Relaxed crystal structures

ScTi2VB8 (Fmmm), relaxed in r2SCAN:
{"group": "Fmmm", "cell": {"a": 6.063, "b": 10.512, "c": 6.504}, "sites": [["Sc", "4a", 0, 0, 0], ["V", "4b", 0, 0, 0.5], ["Ti", "8e", 0.25, 0.25, 0], ["B", "16m", 0, 0.1669, 0.2507], ["B", "16k", 0.25, 0.0841, 0.25]]}

ScTiNbB6 (R3m), relaxed in r2SCAN:
{"group": "R3m", "cell": {"a": 5.327, "c": 10.061}, "sites": [["Nb", "3a", 0, 0, 0], ["Sc", "3a", 0, 0, 0.3323], ["Ti", "3a", 0, 0, 0.6674], ["B", "18c", 0.332, -0.0017, 0.4997]]}

YZrNbB6 (R3m), relaxed in r2SCAN:
{"group": "R3m", "cell": {"a": 5.494, "c": 10.734}, "sites": [["Nb", "3a", 0, 0, 0], ["Y", "3a", 0, 0, 0.3328], ["Zr", "3a", 0, 0, 0.6659], ["B", "18c", 0.3342, -0.0032, 0.4996]]}

ScTiNbB6 (P63/mmc), relaxed in r2SCAN:
{"group": "P6_3/mmc", "cell": {"a": 5.326, "c": 6.709}, "sites": [["Ti", "2b", 0, 0, 0.25], ["Sc", "2c", "1/3", "2/3", 0.25], ["Nb", "2d", "1/3", "2/3", 0.75], ["B", "12i", 0.3302, 0, 0]]}

ScTiNbB6 (P6mm), relaxed in r2SCAN:
{"group": "P6mm", "cell": {"a": 5.325, "c": 10.057}, "sites": [["Ti", "1a", 0, 0, 0], ["Ti", "2b", "1/3", "2/3", -0.0017], ["Nb", "1a", 0, 0, 0.3306], ["Sc", "2b", "1/3", "2/3", 0.3303], ["Sc", "1a", 0, 0, 0.6707], ["Nb", "2b", "1/3", "2/3", 0.6722], ["B", "6d", 0.3334, 0, 0.1576], ["B", "6d", 0.3341, 0, 0.5021], ["B", "6d", 0.3334, 0, 0.8414]]}

ScTiNbB6 (P6mm), relaxed in r2SCAN:
{"group": "P6mm", "cell": {"a": 3.074, "c": 10.108}, "sites": [["Sc", "1a", 0, 0, 0], ["Ti", "1a", 0, 0, 0.3369], ["Nb", "1a", 0, 0, 0.6585], ["B", "2b", "1/3", "2/3", 0.1772], ["B", "2b", "1/3", "2/3", 0.4918], ["B", "2b", "1/3", "2/3", 0.8271]]}
